Relaxed structures from a DFT study of an adlayer of Al(CH3) on Al-terminated γ-TiAl(110)

They can include metastable forms and reference structures, such as a clean host or a free molecule. Learned potentials proposed many of the starting structures, and made any amorphous part.

A slab (Al63C15H45Ti36), relaxed in rev-vdW-DF2 with the first 48 atoms held:
159
Lattice="12.1905 0 0 -4.0635 11.2331 0 0 0 27.5" pbc="T T F"
Al 0 1.404 6
Al 4.064 1.404 6
Al 8.127 1.404 6
Al 0 4.212 6
Al 4.064 4.212 6
Al 8.127 4.212 6
Al 0 7.021 6
Al 4.064 7.021 6
Al 8.127 7.021 6
Al 0 9.829 6
Al 4.064 9.829 6
Al 8.127 9.829 6
Ti 2.032 0 7.404
Ti 6.095 0 7.404
Ti 10.159 0 7.404
Ti 2.032 2.808 7.404
Ti 6.095 2.808 7.404
Ti 10.159 2.808 7.404
Ti -2.032 5.617 7.404
Ti 2.032 5.617 7.404
Ti 6.095 5.617 7.404
Ti -2.032 8.425 7.404
Ti 2.032 8.425 7.404
Ti 6.095 8.425 7.404
Al 0 1.404 8.808
Al 4.064 1.404 8.808
Al 8.127 1.404 8.808
Al 0 4.212 8.808
Al 4.064 4.212 8.808
Al 8.127 4.212 8.808
Al 0 7.021 8.808
Al 4.064 7.021 8.808
Al 8.127 7.021 8.808
Al 0 9.829 8.808
Al 4.064 9.829 8.808
Al 8.127 9.829 8.808
Ti 2.032 0 10.212
Ti 6.095 0 10.212
Ti 10.159 0 10.212
Ti 2.032 2.808 10.212
Ti 6.095 2.808 10.212
Ti 10.159 2.808 10.212
Ti -2.032 5.617 10.212
Ti 2.032 5.617 10.212
Ti 6.095 5.617 10.212
Ti -2.032 8.425 10.212
Ti 2.032 8.425 10.212
Ti 6.095 8.425 10.212
Al 0.008 1.416 11.632
Al 4.063 1.431 11.623
Al 8.129 1.382 11.564
Al 0.006 4.232 11.628
Al 4.069 4.236 11.638
Al 8.132 4.222 11.62
Al 0.002 6.997 11.631
Al 4.047 7.005 11.637
Al 8.124 7.024 11.623
Al 0.001 9.803 11.616
Al 4.046 9.825 11.603
Al 8.135 9.847 11.552
Ti 6.097 8.491 12.935
Ti 2.004 11.231 12.948
Ti 2.064 0.02 12.963
Ti 6.172 2.791 12.985
Ti 10.14 2.775 12.968
Ti -2.061 8.431 12.966
Ti 6.104 11.218 13.033
Ti 2.009 2.87 13.075
Ti 6.161 5.624 13.065
Ti 10.082 5.641 13.099
Ti 2.04 8.356 13.111
Ti 2.023 5.612 13.307
Al 8.214 9.887 14.249
Al 8.154 1.391 14.273
Al -0.187 4.181 14.284
Al 4.258 7.074 14.297
Al 0.063 9.852 14.337
Al 3.926 9.893 14.29
Al 0.117 1.395 14.402
Al 3.984 1.423 14.371
Al 4.234 4.214 14.351
Al -0.162 6.994 14.353
Al 8.235 4.189 14.479
Al 7.936 7.141 14.465
Al 6.116 9.326 15.605
Al 6.1 0.651 15.68
Al 10.209 2.439 15.705
Al 2.078 4.04 15.656
Al 1.994 6.935 15.704
Al -2.001 10.991 15.702
Al 6.174 5.056 15.857
Al 9.938 6.183 15.851
Al -0.983 8.572 16.406
Al 11.593 0.191 16.738
Al 4.802 2.786 16.652
H 5 7.33 16.696
Al 8.883 0.247 16.779
Al 7.601 2.788 16.773
Al 8.595 8.606 16.752
H -0.678 4.4 16.973
C 5.107 8.374 17.024
H 4.106 8.811 17.047
H 0.792 10.223 17.041
C -0.89 3.329 17.131
H 2.487 9.774 17.092
H 0.072 2.809 17.163
C 1.802 10.622 17.194
C 2.496 0.425 17.529
H 2.167 1.464 17.605
H 3.317 6.797 17.56
H 3.574 0.406 17.723
C 2.092 4.076 17.652
C 9.41 5.727 17.732
H 8.316 5.773 17.74
C 5.988 5.595 17.798
C 2.308 7.164 17.803
Al 0.163 6.806 17.91
H 1.228 4.647 18.002
H 6.477 6.545 18.038
H 5.509 8.384 18.042
H 1.984 3.097 18.13
H 10.848 3.227 18.126
H 3.003 4.536 18.055
H 9.706 4.734 18.062
H 4.924 5.684 18.068
H 2.414 8.207 18.117
H 1.88 11.042 18.205
H -2.082 11.096 18.32
H 6.411 4.82 18.444
H -0.601 9.689 18.383
H 9.752 6.449 18.484
C 4.627 2.564 18.646
C 11.787 0.677 18.691
C 8.011 2.889 18.748
H 2.117 6.551 18.703
C -0.416 8.647 18.668
C 8.136 8.575 18.712
C 4.525 10.887 18.683
H 0.375 1.437 18.837
H 3.82 10.054 18.776
H 5.269 1.719 18.937
H 7.198 9.1 18.932
H 10.838 1.111 19.037
H 3.62 2.349 19.015
H 9.02 2.518 18.979
H 7.955 3.923 19.114
H 8.048 7.551 19.099
H 5.492 10.543 19.076
H 4.999 3.455 19.173
H 8.238 0.466 19.33
H 7.293 2.29 19.322
H -1.25 8.349 19.319
H 0.502 8.713 19.283
H -3.26 9.081 19.283
H 7.956 11.06 19.343
H -0.362 4.672 19.431
C -0.122 5.733 19.564
H -0.943 6.188 20.139
H 0.785 5.789 20.191

A slab (Al63C15H45Ti36), relaxed in rev-vdW-DF2 with the first 48 atoms held:
159
Lattice="12.1905 0 0 -4.0635 11.2331 0 0 0 27.5" pbc="T T F"
Al 0 1.404 6
Al 4.064 1.404 6
Al 8.127 1.404 6
Al 0 4.212 6
Al 4.064 4.212 6
Al 8.127 4.212 6
Al 0 7.021 6
Al 4.064 7.021 6
Al 8.127 7.021 6
Al 0 9.829 6
Al 4.064 9.829 6
Al 8.127 9.829 6
Ti 2.032 0 7.404
Ti 6.095 0 7.404
Ti 10.159 0 7.404
Ti 2.032 2.808 7.404
Ti 6.095 2.808 7.404
Ti 10.159 2.808 7.404
Ti -2.032 5.617 7.404
Ti 2.032 5.617 7.404
Ti 6.095 5.617 7.404
Ti -2.032 8.425 7.404
Ti 2.032 8.425 7.404
Ti 6.095 8.425 7.404
Al 0 1.404 8.808
Al 4.064 1.404 8.808
Al 8.127 1.404 8.808
Al 0 4.212 8.808
Al 4.064 4.212 8.808
Al 8.127 4.212 8.808
Al 0 7.021 8.808
Al 4.064 7.021 8.808
Al 8.127 7.021 8.808
Al 0 9.829 8.808
Al 4.064 9.829 8.808
Al 8.127 9.829 8.808
Ti 2.032 0 10.212
Ti 6.095 0 10.212
Ti 10.159 0 10.212
Ti 2.032 2.808 10.212
Ti 6.095 2.808 10.212
Ti 10.159 2.808 10.212
Ti -2.032 5.617 10.212
Ti 2.032 5.617 10.212
Ti 6.095 5.617 10.212
Ti -2.032 8.425 10.212
Ti 2.032 8.425 10.212
Ti 6.095 8.425 10.212
Al -0.001 1.382 11.586
Al 4.065 1.42 11.649
Al 8.136 1.416 11.614
Al 0.018 4.211 11.623
Al 4.053 4.219 11.626
Al 8.126 4.232 11.592
Al 0.004 7.025 11.612
Al 4.059 7.003 11.63
Al 4.084 9.833 11.641
Al 8.114 9.815 11.592
Al -0.004 9.854 11.556
Al 8.128 7.014 11.664
Ti 10.188 2.802 12.945
Ti 2.019 8.452 12.924
Ti 6.121 0.026 12.98
Ti 2 2.751 13.012
Ti 6.089 2.888 13.029
Ti -1.969 5.609 13.017
Ti -2.02 8.495 12.992
Ti 1.995 0.006 13.08
Ti 10.18 0.008 13.061
Ti 2.002 5.633 13.064
Ti 6.09 8.352 13.059
Ti 6.04 5.61 13.215
Al 8.008 9.769 14.24
Al 0.051 9.867 14.201
Al -0.026 1.388 14.33
Al 3.845 4.163 14.303
Al 8.227 4.219 14.264
Al 4.276 1.398 14.426
Al 8.04 1.432 14.355
Al 0.181 4.18 14.447
Al 3.921 7.043 14.42
Al 8.414 6.995 14.423
Al -0.086 7.071 14.376
Al 4.194 9.839 14.441
Al 10.301 5.024 15.644
Al 6.231 7.084 15.638
Al 2.086 10.748 15.626
Al 10.138 0.727 15.747
Al 2.124 1.859 15.718
Al 6.08 4.276 15.665
Al -1.988 10.434 15.697
Al 1.908 6.323 15.913
H -2.59 8.632 16.616
Al 0.459 8.721 16.608
Al -0.69 2.905 16.748
Al 8.77 2.924 16.678
Al 3.184 8.591 16.69
H 7.906 8.935 16.732
H 7.452 0.611 17.039
H -0.67 6.278 17.008
C -3.318 9.352 17.045
Al 4.152 0.475 17.108
Al 8.327 5.882 17.111
H 5.238 10.582 17.205
H 1.65 3.737 17.33
Al 0.181 0.195 17.422
C 6.403 0.573 17.395
C 2.331 2.885 17.388
H 3.341 3.297 17.444
C -1.697 6.149 17.401
C 5.941 7.621 17.535
H 6.179 1.627 17.603
C 5.459 4.228 17.567
H 4.558 4.858 17.609
H -1.994 7.18 17.635
H 5.372 8.553 17.552
C 6.186 10.964 17.648
H 5.199 3.231 17.943
C 1.837 5.908 17.899
H 5.348 6.869 18.071
H 6.836 7.817 18.137
H -3.205 9.238 18.135
H 6.57 10.054 18.134
H 0.968 5.308 18.204
H 2.743 5.384 18.235
H 6.431 0.014 18.337
H 2.122 2.342 18.313
H 6.184 4.657 18.265
H -1.591 5.613 18.349
H 9.963 0.439 18.437
H 1.786 6.851 18.457
C -0.178 8.673 18.523
C 8.308 2.703 18.629
C 3.389 8.841 18.688
H -1.212 9.018 18.663
C -0.594 3.098 18.761
H 8.409 1.647 18.92
H 7.296 3.018 18.908
H -1.164 3.995 19.039
H -0.096 7.666 18.954
H 4.112 9.628 18.956
C 4.013 0.785 19.072
C 8.128 6.048 19.101
H 2.419 9.129 19.117
H 0.451 9.34 19.128
H 0.417 3.214 19.166
H 9.015 3.278 19.238
H 3.709 7.917 19.19
H 4.28 1.829 19.302
H 11.116 2.259 19.28
C 0.569 0.22 19.382
H 8.504 7.046 19.39
H 3.012 0.605 19.475
H 7.11 5.957 19.501
H 4.716 0.142 19.621
H 8.761 5.31 19.614
H -2.778 10.657 19.64
H 0.959 1.158 19.791
H 11.825 0.001 19.926

A slab (Al65C17H51Ti36), relaxed in rev-vdW-DF2 with the first 48 atoms held:
169
Lattice="12.1905 0 0 -4.0635 11.2331 0 0 0 27.5" pbc="T T F"
Al 0 1.404 6
Al 4.064 1.404 6
Al 8.127 1.404 6
Al 0 4.212 6
Al 4.064 4.212 6
Al 8.127 4.212 6
Al 0 7.021 6
Al 4.064 7.021 6
Al 8.127 7.021 6
Al 0 9.829 6
Al 4.064 9.829 6
Al 8.127 9.829 6
Ti 2.032 0 7.404
Ti 6.095 0 7.404
Ti 10.159 0 7.404
Ti 2.032 2.808 7.404
Ti 6.095 2.808 7.404
Ti 10.159 2.808 7.404
Ti -2.032 5.617 7.404
Ti 2.032 5.617 7.404
Ti 6.095 5.617 7.404
Ti -2.032 8.425 7.404
Ti 2.032 8.425 7.404
Ti 6.095 8.425 7.404
Al 0 1.404 8.808
Al 4.064 1.404 8.808
Al 8.127 1.404 8.808
Al 0 4.212 8.808
Al 4.064 4.212 8.808
Al 8.127 4.212 8.808
Al 0 7.021 8.808
Al 4.064 7.021 8.808
Al 8.127 7.021 8.808
Al 0 9.829 8.808
Al 4.064 9.829 8.808
Al 8.127 9.829 8.808
Ti 2.032 0 10.212
Ti 6.095 0 10.212
Ti 10.159 0 10.212
Ti 2.032 2.808 10.212
Ti 6.095 2.808 10.212
Ti 10.159 2.808 10.212
Ti -2.032 5.617 10.212
Ti 2.032 5.617 10.212
Ti 6.095 5.617 10.212
Ti -2.032 8.425 10.212
Ti 2.032 8.425 10.212
Ti 6.095 8.425 10.212
Al -0.006 1.378 11.617
Al 4.052 1.413 11.578
Al 8.14 1.415 11.609
Al -0.003 4.209 11.63
Al 4.043 4.223 11.559
Al 8.145 4.215 11.592
Al -0.009 7.024 11.619
Al 4.066 7.043 11.596
Al 0.001 9.821 11.608
Al 4.068 9.85 11.642
Al 8.135 7 11.678
Al 8.132 9.827 11.658
Ti 6.075 0.053 12.993
Ti 1.974 2.828 13.011
Ti 6.089 2.89 13.019
Ti 6.022 5.628 12.998
Ti 2.015 5.693 12.972
Ti -2.03 8.377 13.034
Ti 2.07 8.441 13.003
Ti 6.086 8.428 13.03
Ti -1.94 11.19 13.049
Ti 10.222 2.797 13.116
Ti -1.961 5.549 13.083
Ti 6.052 11.223 13.14
Al 4.072 1.581 14.209
Al 3.891 4.304 14.166
Al 0.12 1.381 14.338
Al 8.059 1.453 14.283
Al 8.054 4.262 14.257
Al -0.035 7.002 14.336
Al 4.084 7.063 14.311
Al 0.139 9.742 14.337
Al 8.15 9.86 14.419
Al 0.257 4.222 14.541
Al 8.113 7.014 14.482
Al 3.876 9.909 14.563
Al 5.979 8.731 15.644
Al 5.906 3.708 15.698
Al 10.151 3.926 15.749
Al 2.025 8.071 15.702
Al -1.995 8.729 15.7
Al 6.037 0.878 15.805
Al 10.141 1.14 15.802
Al 2.187 2.59 15.837
Al 3.266 0.103 16.11
Al 0.716 0.052 16.739
H 3.863 4.895 16.763
Al 8.216 5.482 16.767
H -0.865 5.684 16.826
H 5.354 5.953 16.789
Al 7.895 2.539 16.964
C 4.935 4.963 17.022
Al -0.126 2.756 17.078
C -1.839 5.385 17.24
Al 3.705 9.29 17.231
H 1.156 5.473 17.41
Al 1.105 10.087 17.37
H -2.267 6.372 17.471
C 6.602 8.352 17.501
H 7.7 8.408 17.494
C 9.783 0.411 17.631
H 8.71 0.179 17.713
H 3.963 2.644 17.749
C -1.735 8.466 17.677
C 2.874 2.819 17.76
H 6.327 7.327 17.766
H 6.279 10.726 17.818
H -0.854 7.834 17.862
H 5.132 4.64 18.05
Al 3.421 6.669 18.085
H -1.689 4.898 18.212
H -2.593 8.02 18.202
H -1.559 9.426 18.169
H 2.666 3.776 18.255
C 1.574 5.993 18.288
H 6.247 8.984 18.323
H 10.015 1.105 18.448
H 2.431 2.018 18.372
H 0.92 6.857 18.506
C 7.814 5.651 18.719
C -3.535 10.972 18.717
C 7.721 2.425 18.944
H 8.457 9.915 18.937
H 6.778 5.49 19.031
C -0.246 2.99 19.059
H 8.11 6.656 19.061
H 11.941 0.336 19.204
H 7.435 1.402 19.228
H 1.511 5.321 19.157
C 3.736 9.625 19.222
H -2.574 11.23 19.192
H 6.917 3.093 19.284
H -0.071 4.04 19.329
H 8.442 4.925 19.254
C 0.58 10.269 19.289
H 10.952 2.707 19.443
H -0.409 10.739 19.398
H 3.534 10.681 19.444
H 8.634 2.686 19.502
H 0.498 2.378 19.589
H 4.728 9.38 19.627
C 4.374 6.565 19.822
H 2.993 9.03 19.771
H 0.55 9.301 19.815
H 1.306 10.916 19.805
H 5.356 7.049 19.895
H 4.676 2.474 20.103
H 4.497 5.5 20.083
H 3.724 7.008 20.594
C 4.622 2.641 21.194
H 5.155 3.581 21.405
H 2.169 5.179 21.469
H 2.306 0.09 21.625
H 5.189 1.817 21.656
H 0.764 0.958 21.841
Al 2.739 2.656 21.764
H 0.716 4.276 21.979
C 1.829 0.95 22.118
C 1.807 4.354 22.103
H 1.986 4.669 23.147
H 1.864 0.749 23.205

A slab (Al65C17H51Ti36), relaxed in rev-vdW-DF2 with the first 48 atoms held:
169
Lattice="12.1905 0 0 -4.0635 11.2331 0 0 0 27.5" pbc="T T F"
Al 0 1.404 6
Al 4.064 1.404 6
Al 8.127 1.404 6
Al 0 4.212 6
Al 4.064 4.212 6
Al 8.127 4.212 6
Al 0 7.021 6
Al 4.064 7.021 6
Al 8.127 7.021 6
Al 0 9.829 6
Al 4.064 9.829 6
Al 8.127 9.829 6
Ti 2.032 0 7.404
Ti 6.095 0 7.404
Ti 10.159 0 7.404
Ti 2.032 2.808 7.404
Ti 6.095 2.808 7.404
Ti 10.159 2.808 7.404
Ti -2.032 5.617 7.404
Ti 2.032 5.617 7.404
Ti 6.095 5.617 7.404
Ti -2.032 8.425 7.404
Ti 2.032 8.425 7.404
Ti 6.095 8.425 7.404
Al 0 1.404 8.808
Al 4.064 1.404 8.808
Al 8.127 1.404 8.808
Al 0 4.212 8.808
Al 4.064 4.212 8.808
Al 8.127 4.212 8.808
Al 0 7.021 8.808
Al 4.064 7.021 8.808
Al 8.127 7.021 8.808
Al 0 9.829 8.808
Al 4.064 9.829 8.808
Al 8.127 9.829 8.808
Ti 2.032 0 10.212
Ti 6.095 0 10.212
Ti 10.159 0 10.212
Ti 2.032 2.808 10.212
Ti 6.095 2.808 10.212
Ti 10.159 2.808 10.212
Ti -2.032 5.617 10.212
Ti 2.032 5.617 10.212
Ti 6.095 5.617 10.212
Ti -2.032 8.425 10.212
Ti 2.032 8.425 10.212
Ti 6.095 8.425 10.212
Al 0.001 1.385 11.583
Al 4.076 1.417 11.594
Al 8.116 1.421 11.588
Al 0.009 4.208 11.612
Al 4.071 4.239 11.62
Al 8.115 4.216 11.629
Al 0.013 7.015 11.617
Al 4.054 7.023 11.639
Al 8.132 7.006 11.617
Al 0.02 9.83 11.606
Al 4.051 9.836 11.61
Al 8.124 9.813 11.565
Ti 2.036 2.798 12.926
Ti 6.068 0.07 13.036
Ti 10.202 2.749 13.037
Ti -1.971 5.577 13.002
Ti -1.982 8.408 12.999
Ti 6.098 8.448 13.049
Ti -2.015 11.191 12.956
Ti 10.165 0.021 13.054
Ti 6.064 2.852 13.137
Ti 1.993 5.617 13.081
Ti 1.996 8.434 13.052
Ti 6.094 5.655 13.197
Al 8.105 1.448 14.204
Al 8.169 9.814 14.196
Al 0.222 1.364 14.34
Al 8.238 4.182 14.279
Al 3.928 7.009 14.345
Al 8.294 7.023 14.325
Al 3.92 9.888 14.272
Al 3.841 1.42 14.402
Al 0.008 4.11 14.436
Al 3.938 4.184 14.363
Al 0.056 9.927 14.417
Al -0.007 7.019 14.534
Al 5.981 0.72 15.656
Al -1.994 5.584 15.679
Al 6.175 7.319 15.671
Al -2.068 9.193 15.724
Al 6.09 9.925 15.71
Al 10.281 1.451 15.774
Al 6.09 4.518 15.784
Al 1.931 8.418 15.75
Al 1.988 5.028 15.878
Al 3.673 2.888 16.747
Al 2.965 0.229 16.825
Al 0.944 2.515 16.762
Al -3.86 11.003 16.838
H 8.485 2.676 17.144
Al 8.555 7.372 17.089
Al -0.716 7.364 17.176
C 9.535 2.429 17.341
H 3.442 9.672 17.392
C 6.635 0.775 17.527
H 10.081 3.371 17.506
C 2.805 8.785 17.496
H 7.676 0.426 17.577
C 6.71 4.57 17.683
H 7.77 4.874 17.692
C 2.308 5.644 17.762
H 3.466 7.95 17.757
H 6.613 1.804 17.902
H 3.381 5.858 17.88
H 1.754 6.538 18.059
H 6.027 0.159 18.2
H 6.65 3.621 18.227
H 9.577 1.85 18.276
H 6.138 5.315 18.256
H 2.116 8.957 18.336
H 2.042 4.847 18.467
C 0.274 2.951 18.599
H -0.095 3.987 18.649
H 0.255 10.178 18.648
C 4.106 3.042 18.692
C -0.564 10.913 18.672
C 7.905 10.865 18.815
H 10.984 0.118 18.903
H -0.528 2.3 18.963
H 4.933 2.405 19.024
H 4.34 4.078 18.969
C 8.278 7.284 19.047
H 7.849 9.79 19.036
C -0.384 7.362 19.125
H -1.43 10.407 19.129
H 5.277 9.107 19.246
H 3.799 0.505 19.332
H 3.211 2.741 19.258
H 1.114 2.866 19.309
H 7.217 7.423 19.3
H 0.526 0.133 19.444
H 8.59 6.294 19.411
H 0.603 7.757 19.404
H -0.465 6.333 19.512
H -1.143 7.971 19.636
H 8.871 8.032 19.591
H 9.905 4.361 19.945
H 7.224 2.421 20.163
C 5.245 9.17 20.347
H 9.424 1.333 20.596
H 4.233 9.525 20.608
H 5.338 8.14 20.73
C 10.011 4.464 21.039
Al 6.632 10.377 21.071
C 7.1 2.743 21.211
H 6.409 3.604 21.195
H -1.113 4.325 21.282
H 9.766 5.51 21.295
C 10.074 1.01 21.425
H 10.921 1.698 21.56
H 6.583 1.929 21.745
H 8.531 8.756 21.814
Al 8.833 3.227 22.037
H -3.151 10.447 22.035
C 8.183 9.758 22.107
H 9.493 0.927 22.36
H 7.918 9.702 23.177
C 9.03 3.138 23.997
H 10.083 3.074 24.313
H 8.495 2.287 24.448
H 8.618 4.05 24.464

A slab (Al65C17H51Ti36), relaxed in rev-vdW-DF2 with the first 48 atoms held:
169
Lattice="12.1905 0 0 -4.0635 11.2331 0 0 0 27.5" pbc="T T F"
Al 0 1.404 6
Al 4.064 1.404 6
Al 8.127 1.404 6
Al 0 4.212 6
Al 4.064 4.212 6
Al 8.127 4.212 6
Al 0 7.021 6
Al 4.064 7.021 6
Al 8.127 7.021 6
Al 0 9.829 6
Al 4.064 9.829 6
Al 8.127 9.829 6
Ti 2.032 0 7.404
Ti 6.095 0 7.404
Ti 10.159 0 7.404
Ti 2.032 2.808 7.404
Ti 6.095 2.808 7.404
Ti 10.159 2.808 7.404
Ti -2.032 5.617 7.404
Ti 2.032 5.617 7.404
Ti 6.095 5.617 7.404
Ti -2.032 8.425 7.404
Ti 2.032 8.425 7.404
Ti 6.095 8.425 7.404
Al 0 1.404 8.808
Al 4.064 1.404 8.808
Al 8.127 1.404 8.808
Al 0 4.212 8.808
Al 4.064 4.212 8.808
Al 8.127 4.212 8.808
Al 0 7.021 8.808
Al 4.064 7.021 8.808
Al 8.127 7.021 8.808
Al 0 9.829 8.808
Al 4.064 9.829 8.808
Al 8.127 9.829 8.808
Ti 2.032 0 10.212
Ti 6.095 0 10.212
Ti 10.159 0 10.212
Ti 2.032 2.808 10.212
Ti 6.095 2.808 10.212
Ti 10.159 2.808 10.212
Ti -2.032 5.617 10.212
Ti 2.032 5.617 10.212
Ti 6.095 5.617 10.212
Ti -2.032 8.425 10.212
Ti 2.032 8.425 10.212
Ti 6.095 8.425 10.212
Al -0.001 1.387 11.577
Al 4.08 1.42 11.589
Al 8.121 1.41 11.583
Al -0.002 4.217 11.584
Al 4.084 4.248 11.612
Al 8.112 4.21 11.622
Al 0.004 7.023 11.638
Al 0.02 9.817 11.587
Al 4.062 9.837 11.641
Al 8.112 9.8 11.552
Al 4.068 7.029 11.656
Al 8.112 7.013 11.673
Ti 2.042 2.826 12.887
Ti -2.024 11.187 12.872
Ti 6.062 0.073 13.048
Ti 10.205 2.74 13.022
Ti -1.981 5.586 13.003
Ti -2.015 8.397 13.045
Ti 1.986 8.451 13.037
Ti 10.206 0.01 13.103
Ti 1.992 5.616 13.056
Ti 6.094 8.445 13.136
Ti 6.083 2.837 13.165
Ti 6.104 5.638 13.229
Al 8.142 1.427 14.183
Al 8.207 9.845 14.152
Al 0.291 1.361 14.336
Al -0.005 4.084 14.325
Al 3.981 4.186 14.328
Al 8.27 4.167 14.27
Al 0.049 9.94 14.324
Al 3.92 9.888 14.326
Al 3.75 1.385 14.38
Al 3.879 7.026 14.37
Al -0.065 7.008 14.531
Al 8.256 7.028 14.478
Al 5.962 1.059 15.604
Al -2.028 9.326 15.634
Al 10.327 1.435 15.734
Al 1.968 4.85 15.721
Al -1.893 5.37 15.673
Al 1.887 8.418 15.668
Al 6.178 9.882 15.689
Al 6.14 4.264 15.772
Al 5.962 7.108 15.816
Al 3.599 2.847 16.71
Al 0.852 2.574 16.782
Al 2.974 0.205 16.908
Al -3.88 11.03 16.896
H 8.525 2.651 17.1
H -2.086 7.536 17.241
C 9.564 2.378 17.316
H 3.279 5.725 17.257
Al 0.073 6.221 17.253
C 6.556 1.065 17.494
H 10.115 3.31 17.515
H 7.776 5.163 17.542
Al 7.559 8.27 17.515
C 1.613 8.971 17.548
H 4.032 10.024 17.468
H 7.561 0.642 17.584
C 6.826 4.613 17.644
C 2.221 5.698 17.597
H 1.835 10.041 17.577
H 0.557 8.861 17.827
H 6.591 2.093 17.859
H 2.118 6.695 18.037
C 9.367 7.683 18.049
H 5.889 0.519 18.167
H 9.583 1.763 18.23
H 7.03 3.713 18.241
H 6.123 5.24 18.211
H 2.232 8.505 18.323
H 2.159 4.964 18.409
C 4.54 9.76 18.404
H 9.241 6.699 18.534
Al 5.111 7.871 18.498
H 5.382 10.459 18.528
C 0.238 3.046 18.638
C 4.08 3.056 18.644
H -0.129 4.079 18.713
H 4.564 4.02 18.833
H -2.38 8.364 18.79
C -0.669 11.081 18.839
C -3.907 11.068 18.92
H 4.746 2.266 19.008
H -0.571 2.404 19.004
H -1.058 10.084 19.101
H 0.394 11.094 19.111
C -0.177 6.545 19.208
H 3.83 9.961 19.226
H 0.663 0.732 19.29
H 1.082 2.953 19.342
H 3.162 3.017 19.251
H 7.254 11.078 19.314
H -0.255 7.619 19.438
H -3.367 10.22 19.361
H 2.882 0.583 19.477
H 9.317 4.413 19.585
H -1.086 6.063 19.593
C 6.941 8.066 19.6
H 4.163 5.668 19.732
H 0.677 6.147 19.779
C 4.157 6.758 19.84
H 7.823 8.692 19.78
H 3.105 7.073 19.924
H 7.187 7.051 19.948
H 6.207 8.504 20.298
H 7.225 0.766 20.46
H 8.982 1.014 20.57
C 9.134 4.463 20.672
H 4.629 6.986 20.811
H 8.913 5.51 20.931
C 8.018 1.273 21.033
Al 7.696 3.209 21.154
H 10.088 4.19 21.153
H 5.142 3.21 21.611
H 5.75 4.882 21.59
C 5.993 3.851 21.889
H 8.005 0.823 22.042
H 6.044 3.846 22.993
